Relaxed surfaces of NTi4B4Ge (P63/mmc)

Miller indices refer to the conventional cell with roughly a = 3.1 Å, c = 25.5 Å. A slab's termination, or an adsorbate's site, needn't be the most stable one. Unless it was free, the lattice is the bulk crystal's, which may come from another functional.

A (0001) slab (8 B, 2 Ge, 2 N and 8 Ti atoms), relaxed in r2SCAN with the first 12 atoms held:
20
Lattice="3.0079 0 0 -1.5039 2.6049 0 0 0 38.7566" pbc="T T F"
N 0 0 11.799
Ti 1.504 0.868 13.039
B 0 0 14.727
B 0 1.737 14.655
Ti 1.504 0.868 16.248
Ge 0 1.737 18.335
Ti 1.504 0.868 20.422
B 0 0 21.943
B 0 1.737 22.015
Ti 1.504 0.868 23.63
N 0 0 24.871
Ti 0 1.737 26.111
Ti 0 1.737 7.378
B 0 0 8.88
B 1.504 0.868 8.94
Ti 0 1.737 10.577
B 1.504 0.868 27.726
B 0 0 27.8
Ti 0 1.737 29.311
Ge 1.504 0.868 31.552

A (10-16) slab (40 B, 10 Ge, 10 N and 40 Ti atoms), relaxed in r2SCAN:
100
Lattice="3.0079 0 0 0 30.459 0 0 0 26.6481" pbc="T T F"
B 0 19.951 7.43
Ti 1.504 21.664 7.68
B 1.504 19.451 7.997
B 0 11.11 8.216
Ti 1.504 12.739 8.188
Ti 0 17.735 8.175
Ge 0 15.056 8.317
B 1.504 10.545 8.787
N 0 22.426 8.805
N 1.504 7.243 8.873
Ti 0 8.703 8.933
B 1.504 4.047 8.961
Ge 0 29.835 9.036
Ti 0 5.837 9.118
B 0 3.445 9.39
Ti 1.504 1.713 9.517
Ti 0 27.159 9.526
B 1.504 18.58 9.623
B 1.504 25.537 9.574
Ti 0 20.467 9.792
Ti 1.504 23.046 10.125
B 0 25.019 10.217
Ti 1.504 16.383 10.318
B 1.504 9.75 10.419
B 0 18.187 10.407
Ti 0 11.479 10.468
Ge 1.504 13.753 10.68
B 0 2.573 11.04
N 0 5.896 11.132
Ti 1.504 7.416 11.066
B 0 9.242 11.141
N 1.504 21.13 11.105
Ti 1.504 4.4 11.271
Ge 1.504 28.565 11.324
Ti 0 0.336 11.71
B 0 24.055 11.725
B 1.504 2.068 11.762
Ti 1.504 25.86 11.818
B 0 17.221 11.872
Ti 1.504 19.14 11.984
Ti 0 21.729 12.425
B 1.504 23.661 12.516
Ti 0 15.03 12.581
B 0 8.403 12.676
Ti 1.504 10.142 12.721
B 1.504 16.831 12.656
Ge 0 12.364 13.004
Ti 0 6.069 13.241
B 1.504 1.189 13.274
N 1.504 4.536 13.324
N 0 19.766 13.324
Ti 0 3.004 13.407
B 1.504 7.884 13.374
Ge 0 27.168 13.644
Ti 1.504 29.39 13.927
B 0 0.67 13.972
B 1.504 22.701 13.992
B 1.504 15.871 14.132
Ti 0 24.502 14.067
Ti 0 17.803 14.223
Ti 1.504 20.392 14.664
Ti 1.504 13.672 14.83
B 0 22.311 14.776
B 1.504 7.005 14.886
Ti 0 8.737 14.938
B 0 15.477 14.923
Ge 1.504 10.967 15.324
Ti 1.504 4.673 15.377
N 0 3.177 15.516
N 1.504 18.402 15.544
B 0 30.29 15.507
Ti 1.504 1.657 15.582
B 0 6.5 15.608
Ge 1.504 25.779 15.968
B 0 21.345 16.241
Ti 0 28.053 16.18
B 1.504 29.782 16.229
Ti 1.504 23.149 16.33
B 0 14.513 16.431
Ti 1.504 16.486 16.523
Ti 0 19.065 16.856
B 1.504 20.952 17.025
Ti 1.504 7.36 17.131
Ti 0 12.373 17.122
B 1.504 13.995 17.074
B 0 5.628 17.258
Ti 0 3.236 17.53
Ge 0 9.697 17.612
Ti 0 0.37 17.716
B 1.504 5.026 17.687
N 1.504 1.83 17.776
N 0 17.106 17.843
B 1.504 28.987 17.861
Ge 0 24.476 18.331
B 0 28.422 18.433
Ti 0 21.797 18.473
Ti 1.504 26.793 18.46
B 1.504 20.081 18.651
Ti 1.504 17.868 18.968
B 0 19.581 19.218

A (10-17) slab (40 B, 10 Ge, 10 N and 40 Ti atoms), relaxed in r2SCAN with the first 34 atoms held:
100
Lattice="3.0079 0 0 1.5039 31.8742 0 0 0 24.9212" pbc="T T F"
Ti 1.504 3.152 10.607
Ti 1.504 12.188 10.557
N 3.008 13.702 10.555
Ti 1.504 15.216 10.552
Ge 1.504 21.546 10.733
B 3.008 26.055 10.702
B 3.008 17.038 10.764
Ti 3.008 8.066 10.858
Ti 1.504 30.905 10.908
B 1.504 9.81 11.016
B 1.504 0.911 11.162
N 1.504 28.894 11.623
B 3.008 25.002 12.085
B 3.008 16.103 12.23
Ti 1.504 26.883 12.338
Ti 1.504 17.848 12.388
Ge 3.008 4.367 12.513
B 1.504 8.876 12.482
B 3.008 31.733 12.545
Ti 3.008 22.761 12.639
Ti 3.008 1.662 12.744
Ti 3.008 10.698 12.694
N 1.504 12.212 12.691
Ti 3.008 13.726 12.689
B 1.504 24.565 12.838
B 1.504 15.547 12.901
Ge 3.008 20.056 12.869
Ti 1.504 6.576 12.995
Ti 3.008 29.414 13.045
B 3.008 8.32 13.153
B 1.504 31.295 13.298
N 3.008 27.404 13.76
B 1.504 23.512 14.221
B 1.504 14.613 14.366
N 1.504 31.692 7.543
B 3.008 28.075 7.893
B 3.008 19.14 7.991
Ge 3.008 7.319 8.118
Ti 1.504 20.771 8.119
Ti 1.504 29.907 8.171
B 1.504 11.962 8.28
B 1.504 3.024 8.353
Ti 3.008 4.635 8.41
N 1.504 15.182 8.366
Ge 3.008 23.08 8.403
Ti 3.008 25.806 8.434
B 1.504 27.532 8.379
Ti 3.008 13.755 8.529
Ti 3.008 16.648 8.522
B 1.504 18.517 8.508
Ti 1.504 0.444 8.601
Ti 1.504 9.596 8.741
B 3.008 11.334 8.698
B 3.008 2.465 8.947
N 3.008 30.384 9.501
B 1.504 26.52 9.944
B 1.504 17.593 10.07
Ge 1.504 5.879 10.333
B 3.008 10.361 10.308
Ti 3.008 19.316 10.261
Ti 3.008 28.387 10.289
B 3.008 1.371 10.374
Ti 1.504 24.254 10.475
Ti 3.008 16.323 14.514
Ti 3.008 25.395 14.488
B 3.008 7.376 14.622
Ge 1.504 2.817 14.731
B 1.504 30.225 14.69
Ti 1.504 9.202 14.805
N 3.008 10.729 14.813
Ti 1.504 12.234 14.755
Ti 1.504 21.253 14.783
Ti 1.504 0.15 14.91
B 3.008 23.056 14.994
Ti 3.008 5.086 15.124
B 3.008 14.051 15.062
Ge 1.504 18.518 15.066
Ti 1.504 27.886 15.122
B 1.504 6.82 15.31
B 3.008 29.768 15.438
N 1.504 25.897 15.927
B 3.008 22.046 16.502
Ti 1.504 23.894 16.537
Ti 1.504 14.818 16.63
B 3.008 13.085 16.671
Ti 3.008 10.668 16.826
B 1.504 5.906 16.876
Ti 3.008 7.776 16.854
Ge 3.008 1.326 17.011
N 1.504 9.243 16.996
Ti 3.008 19.815 16.964
B 1.504 21.443 17.036
B 3.008 28.739 16.954
Ti 1.504 30.485 16.952
B 1.504 12.459 17.069
Ti 3.008 26.47 17.219
Ti 1.504 3.66 17.295
Ge 3.008 17.124 17.255
B 3.008 5.292 17.4
B 1.504 28.226 17.503

A (0001) slab (32 B, 8 Ge, 8 N and 32 Ti atoms), relaxed in r2SCAN:
80
Lattice="3.0079 0 0 0 10.4195 0 0 0 40.8434" pbc="T T F"
Ge 1.504 9.508 7.304
Ge 0 7.169 7.378
Ti 1.504 0.817 9.43
Ti 1.504 6.097 9.417
Ti 0 3.467 9.46
Ti 0 8.699 9.547
B 0 0.008 10.996
B 0 1.737 11.012
B 1.504 2.601 10.958
B 1.504 4.338 11.013
B 0 5.204 10.951
B 1.504 7.804 11.002
B 0 6.935 11.054
B 1.504 9.554 11.077
Ti 1.504 0.875 12.676
Ti 0 3.473 12.657
Ti 1.504 6.069 12.671
Ti 0 8.676 12.698
N 0 0 13.902
N 1.504 2.605 13.895
N 0 5.199 13.889
N 1.504 7.809 13.91
Ti 0 1.731 15.118
Ti 1.504 4.332 15.116
Ti 0 6.938 15.115
Ti 1.504 9.55 15.125
B 1.504 0.864 16.749
B 0 3.467 16.747
B 1.504 6.072 16.748
B 1.504 2.599 16.816
B 0 5.203 16.815
B 1.504 7.809 16.82
B 0 8.677 16.751
B 0 10.414 16.82
Ti 0 1.731 18.339
Ti 1.504 4.336 18.338
Ti 0 6.939 18.34
Ti 1.504 9.545 18.34
Ge 1.504 0.862 20.422
Ge 0 3.467 20.421
Ge 1.504 6.072 20.422
Ge 0 8.677 20.423
Ti 0 1.73 22.503
Ti 1.504 4.336 22.503
Ti 0 6.941 22.504
Ti 1.504 9.545 22.506
B 1.504 2.599 24.023
B 0 5.204 24.024
B 1.504 7.809 24.027
B 0 10.413 24.028
B 1.504 0.862 24.095
B 0 3.467 24.093
B 1.504 6.073 24.094
B 0 8.677 24.096
Ti 0 1.729 25.728
Ti 1.504 4.34 25.718
Ti 0 6.941 25.725
Ti 1.504 9.541 25.727
N 1.504 2.599 26.934
N 0 5.209 26.942
N 1.504 7.815 26.948
N 0 10.409 26.954
Ti 0 3.467 28.146
Ti 1.504 0.859 28.172
Ti 1.504 6.085 28.167
Ti 0 8.682 28.186
B 0 1.725 29.79
B 1.504 2.594 29.841
B 1.504 4.344 29.766
B 0 5.218 29.847
B 0 6.947 29.831
B 1.504 9.548 29.831
B 1.504 7.811 29.886
B 0 10.414 29.892
Ti 0 3.49 31.296
Ti 1.504 0.887 31.427
Ti 1.504 6.026 31.413
Ti 0 8.677 31.383
Ge 0 1.959 33.465
Ge 1.504 4.299 33.54
